Relaxed point defects in La5Mn5O16 (P1)

Each is one defect in a periodic cell, named by the atoms that it adds and removes. Nearby atoms may have rearranged, and its site needn't be the most stable one. Unless it was free, the lattice is the bulk crystal's, which may come from another functional.

One O vacancy (La30Mn30O95, net moment 110 μB), relaxed in r2SCAN:
155
Lattice="3.9966 8.5895 0.0452 -3.8353 -1.7718 13.8044 3.9058 -12.226 27.5761" pbc="T T T"
O 1.945 3.18 2.62
O 4.06 7.472 2.708
La 0.126 1.865 3.592
La 0.134 -1.745 5.161
O 2.317 2.537 5.561
O 0.112 1.036 6.048
Mn 2.07 0.803 6.125
O 1.82 -1.029 6.699
La 0.082 3.391 6.944
O -1.624 -0.869 7.109
O 4.022 5.749 7.623
Mn 2.162 5.953 7.929
O 2.078 1.343 7.965
O 1.944 4.094 8.323
La 0.153 -0.093 8.725
O 2.106 -1.525 9.389
O 4.037 2.496 9.47
O 0.146 2.317 9.557
Mn 2.105 2.539 9.56
O 1.862 6.735 9.711
La 0.134 5.128 10.527
O 2.2 0.907 10.648
O 0.082 -0.723 11.159
O 1.916 3.511 11.223
Mn 2.017 -0.965 11.262
Mn -1.851 -0.915 11.279
O 2.021 -2.726 12.004
La 0.181 1.664 12.104
La 4.065 1.74 12.068
O -1.823 -2.469 12.432
O -1.726 0.232 12.855
Mn 1.999 -4.371 12.959
Mn 2.132 4.226 13.029
O 1.946 -0.31 13.132
O 0.176 4.408 13.063
O 4.071 4 13.173
O 1.901 2.37 13.678
La 0.062 -1.837 13.801
La 3.905 -1.811 13.815
O -1.593 2.637 14.117
O 4.027 0.934 14.52
O 1.964 -3.268 14.616
Mn -1.818 0.787 14.697
Mn 2.067 0.776 14.73
O 0.115 0.599 14.887
O 2.233 4.828 14.912
O -2.036 -1.037 15.299
La 0.161 -5.311 15.646
La 0.133 3.358 15.711
O 2.362 -0.812 15.834
Mn -1.811 -2.636 16.426
Mn 2.047 -2.622 16.448
O 0.123 -2.313 16.385
O 5.879 1.332 16.427
O 2.092 1.882 16.353
O 3.997 -2.911 16.48
O 1.823 -4.339 17.058
La 4.071 -0.019 17.385
La -0.008 0.056 17.381
O -1.58 -4.243 17.544
O -1.909 -1.528 18.045
Mn 2.13 2.496 18.212
O 0.283 2.781 18.17
O 2.16 -2.077 18.313
O 3.961 2.262 18.264
O 1.856 0.65 18.824
La 0.284 -3.688 19.023
La 3.945 -3.729 19.004
O 2.257 -7.894 19.323
O 4.062 -0.763 19.834
Mn 2.113 -0.988 19.909
Mn 5.998 -1.033 19.927
O 2.134 -5.064 19.96
O 0.162 -1.252 19.973
O 2.231 3.083 20.029
O 5.765 -2.866 20.483
La 0.165 -6.974 20.654
La 3.894 -6.94 20.825
La 0.236 1.599 20.83
O 2.299 -2.59 21.025
O 0.142 -4.246 21.482
O 2.11 0.104 21.498
Mn -1.809 -4.436 21.616
O 4.027 -4.502 21.716
Mn 2.116 -4.425 21.7
O 6.021 -0.453 21.772
O 1.85 -6.287 22.272
La 4.117 -1.957 22.545
La 0.208 -1.86 22.502
O -1.516 -6.065 22.574
O 3.973 -7.89 23.229
O 6.235 -3.371 23.191
Mn 2.046 -7.879 23.357
O 4.103 0.492 23.413
Mn 2.157 0.755 23.352
O 1.845 -3.715 23.458
O 2.012 -1.119 24.003
La 0.116 -5.301 24.238
O 2.184 -9.514 24.408
O 1.883 -6.935 25.027
O 4.07 -2.563 24.973
Mn 5.999 -2.778 25.083
Mn 2.121 -2.745 25.073
O 0.141 -2.753 25.217
O 2.268 1.324 25.224
La 4.025 -8.665 25.841
O 5.993 -4.536 25.83
La 0.134 -8.749 25.878
O 2.128 -4.287 26.234
O 2.207 -1.598 26.656
Mn 2.083 -6.18 26.796
Mn 5.959 -6.188 26.785
O 0.123 -6 26.812
O 4.03 -6.394 26.948
O 5.888 -2.115 26.951
O 1.847 -8.029 27.48
La 4.013 -3.65 27.612
La 7.867 -3.63 27.665
O -1.641 -7.776 27.877
O 4.001 -9.473 28.254
O 5.913 -5.105 28.445
Mn 2.047 -9.634 28.504
Mn 2.13 -1.035 28.508
O 2.173 -5.574 28.667
O 4.086 -1.201 28.725
O 1.91 -2.868 29.086
La 4.124 -7.09 29.431
La 0.114 -7.041 29.425
O 2.36 -11.229 29.584
O 2.221 -8.549 30.135
Mn 2.115 -4.442 30.227
O 4.074 -4.15 30.188
Mn 6.005 -4.433 30.265
O 5.754 -6.136 30.933
La -0.058 -10.296 31.165
O 2.319 -6.059 31.329
O 0.262 -7.759 31.741
O 2.109 -3.347 31.846
Mn 2.093 -7.913 31.974
O 6.124 -3.846 32.091
O 3.936 -8.04 32.197
O 1.866 -9.748 32.606
La 4.101 -5.359 32.733
Mn 2.059 -11.394 33.66
O 1.927 -7.314 33.799
O 4.108 -3.064 33.779
O 4.185 -6.194 35.016
O 2.024 -10.347 35.285
Mn 2.145 -6.245 35.422
La 0.187 -12.217 36.238
O 2.47 -7.872 36.37
Mn 2.094 -9.637 37.12
O 1.938 -11.499 37.792
O 2.236 -9.055 38.989
O 0.123 -13.14 39.056
